Relaxed structures: F-43m BeSe(110) on P63/mmc Mg3BN3(10-10)

3 cells of BeSe(110) on 1 of Mg3BN3(10-10), with [1-10] along [1-210]; the film is strained by +3.4% and −3.4% in the plane and −0.5% along its normal. The learned potential PET-MAD placed the film on the substrate, for up to three pairs of terminations. DFT then relaxed up to 6 Å on each side of the interface, with the rest of the substrate held and the rest of the film rigid, and the same atoms of each slab alone.

The interface (12 B, 30 Be, 36 Mg, 36 N and 30 Se atoms), relaxed in r2SCAN+rVV10:
144
Lattice="3.5211 0 0 0 15.99 0 0 0 50.4" pbc="T T F"
Mg 3.517 2.034 7.44
N 3.517 3.999 7.443
Mg 3.52 5.965 7.449
N 1.758 1.241 8.233
N 1.761 6.767 8.233
B 1.76 8.129 8.3
B 1.76 15.868 8.304
Mg 1.758 3.993 8.37
N 1.76 9.441 8.448
Mg 1.76 11.977 8.514
N 1.761 14.557 8.45
Mg 0 9.927 9.383
N 3.52 11.991 9.36
Mg 0 14.053 9.374
Mg 1.759 1.943 10.342
Mg 1.761 6.052 10.341
N 1.76 3.998 10.392
N 0.001 1.329 11.374
Mg 0 3.997 11.399
N 0.001 6.664 11.374
B 3.52 8.004 11.404
N 0.001 9.34 11.434
Mg 0.001 11.994 11.415
N 0 14.641 11.43
B 3.52 15.978 11.402
Mg 1.761 9.959 12.413
N 1.761 11.992 12.413
Mg 1.761 14.026 12.413
Mg 0 1.964 13.429
N 0 3.997 13.429
Mg 0 6.031 13.429
B 1.761 0 14.446
N 1.761 1.339 14.446
Mg 1.761 3.997 14.446
N 1.761 6.655 14.446
B 1.761 7.995 14.446
N 1.761 9.334 14.446
Mg 1.761 11.992 14.446
N 1.761 14.65 14.446
Mg 0 9.959 15.462
N 0 11.992 15.462
Mg 0 14.026 15.462
Mg 1.761 1.964 16.479
N 1.761 3.997 16.479
Mg 1.761 6.031 16.479
B 0 0 17.495
N 0 1.339 17.495
Mg 0 3.997 17.495
N 0 6.655 17.495
B 0 7.995 17.495
N 0 9.334 17.495
Mg 0 11.992 17.495
N 0 14.65 17.495
Mg 1.761 9.959 18.512
N 1.761 11.992 18.512
Mg 1.761 14.026 18.512
Mg 0.004 1.98 19.526
Mg 0.006 6.049 19.518
N 0.004 4.01 19.556
N 1.765 1.276 20.464
N 1.767 6.581 20.541
B 1.77 7.92 20.548
N 1.772 9.264 20.53
N 1.766 14.591 20.531
B 1.765 15.932 20.498
Mg 1.764 4.145 20.591
Mg 1.766 12.064 20.551
Mg 0.013 9.947 21.497
N 0.005 12.002 21.594
Mg 0.006 14.044 21.57
Mg 1.768 1.918 22.448
N 1.765 3.987 22.677
Mg 1.775 6.058 22.706
N 0.008 1.461 23.424
N 0.017 6.843 23.424
B 0.011 0.137 23.5
B 0.029 8.152 23.507
N 0.014 14.774 23.51
Mg 0.003 3.676 23.586
N 0.041 9.517 23.582
Mg 0.008 11.849 23.622
Mg 1.772 14.132 24.49
Mg 1.8 9.949 24.629
N 1.756 11.989 24.755
Be 1.702 12.438 26.296
Se 3.37 3.228 26.501
Se 3.258 8.535 26.688
Se 3.439 13.898 26.683
Be 1.609 2.114 27.018
Be 1.505 7.407 27.074
Be 3.343 4.462 28.392
Se 1.589 11.186 28.371
Be 3.39 15.133 28.423
Se 1.624 0.521 28.453
Se 1.573 5.794 28.46
Be 3.339 9.896 28.505
Se 3.359 3.187 30.239
Be 1.599 12.497 30.203
Be 1.604 1.83 30.263
Be 1.596 7.176 30.292
Se 3.358 8.505 30.269
Se 3.361 13.85 30.261
Se 1.6 0.518 32.06
Be 3.36 4.499 32.06
Se 1.6 5.848 32.06
Be 3.36 9.829 32.06
Se 1.6 11.178 32.06
Be 3.36 15.159 32.06
Be 1.599 1.834 33.874
Se 3.361 3.183 33.874
Be 1.599 7.164 33.874
Se 3.361 8.513 33.874
Be 1.599 12.494 33.874
Se 3.361 13.843 33.874
Se 1.6 0.518 35.687
Be 3.36 4.499 35.688
Se 1.6 5.848 35.687
Be 3.36 9.829 35.688
Se 1.6 11.178 35.687
Be 3.36 15.159 35.688
Be 1.599 1.834 37.501
Se 3.361 3.183 37.501
Be 1.599 7.164 37.501
Se 3.361 8.513 37.501
Be 1.599 12.494 37.501
Se 3.361 13.843 37.501
Se 1.601 0.526 39.309
Be 3.361 4.505 39.291
Se 1.601 5.856 39.309
Be 3.361 9.835 39.291
Se 1.601 11.187 39.309
Be 3.361 15.165 39.291
Se 3.362 3.175 41.109
Se 3.362 8.505 41.109
Se 3.362 13.835 41.109
Be 1.601 1.826 41.167
Be 1.601 7.156 41.167
Be 1.601 12.486 41.167
Be 3.361 4.874 42.461
Be 3.361 10.204 42.461
Be 3.361 15.534 42.461
Se 1.601 0.593 43.023
Se 1.601 5.923 43.023
Se 1.601 11.253 43.023

The strained slab of F-43m BeSe(110) alone (30 Be and 30 Se atoms), relaxed in r2SCAN+rVV10:
60
Lattice="3.5211 0 0 0 15.99 0 0 0 30.24" pbc="T T F"
Se 3.379 3.26 6.868
Se 3.379 8.591 6.869
Se 3.379 13.921 6.868
Be 1.618 2.201 7.421
Be 1.618 7.531 7.421
Be 1.618 12.862 7.421
Be 3.379 4.502 8.719
Be 3.379 9.833 8.72
Be 3.379 15.163 8.719
Se 1.618 0.519 8.785
Se 1.618 5.849 8.785
Se 1.618 11.179 8.785
Be 1.618 1.849 10.608
Se 3.379 3.203 10.584
Be 1.618 7.179 10.608
Se 3.379 8.533 10.584
Be 1.618 12.509 10.608
Se 3.379 13.863 10.584
Se 1.618 0.527 12.4
Be 3.378 4.508 12.401
Se 1.618 5.857 12.4
Be 3.378 9.838 12.401
Se 1.618 11.187 12.4
Be 3.378 15.168 12.401
Be 1.617 1.843 14.214
Se 3.379 3.192 14.214
Be 1.617 7.173 14.214
Se 3.379 8.522 14.214
Be 1.617 12.503 14.214
Se 3.379 13.852 14.214
Se 1.618 0.527 16.028
Be 3.378 4.508 16.028
Se 1.618 5.857 16.028
Be 3.378 9.838 16.028
Se 1.618 11.187 16.028
Be 3.378 15.168 16.028
Be 1.617 1.843 17.842
Se 3.379 3.192 17.841
Be 1.617 7.173 17.842
Se 3.379 8.522 17.841
Be 1.617 12.503 17.842
Se 3.379 13.852 17.841
Se 1.619 0.535 19.65
Be 3.38 4.514 19.632
Se 1.619 5.865 19.65
Be 3.38 9.844 19.632
Se 1.619 11.195 19.65
Be 3.38 15.174 19.632
Se 3.38 3.184 21.45
Se 3.38 8.514 21.45
Se 3.38 13.844 21.45
Be 1.62 1.835 21.508
Be 1.62 7.165 21.508
Be 1.62 12.495 21.508
Be 3.379 4.883 22.802
Be 3.379 10.213 22.802
Be 3.379 15.543 22.802
Se 1.62 0.602 23.363
Se 1.62 5.931 23.363
Se 1.62 11.261 23.363
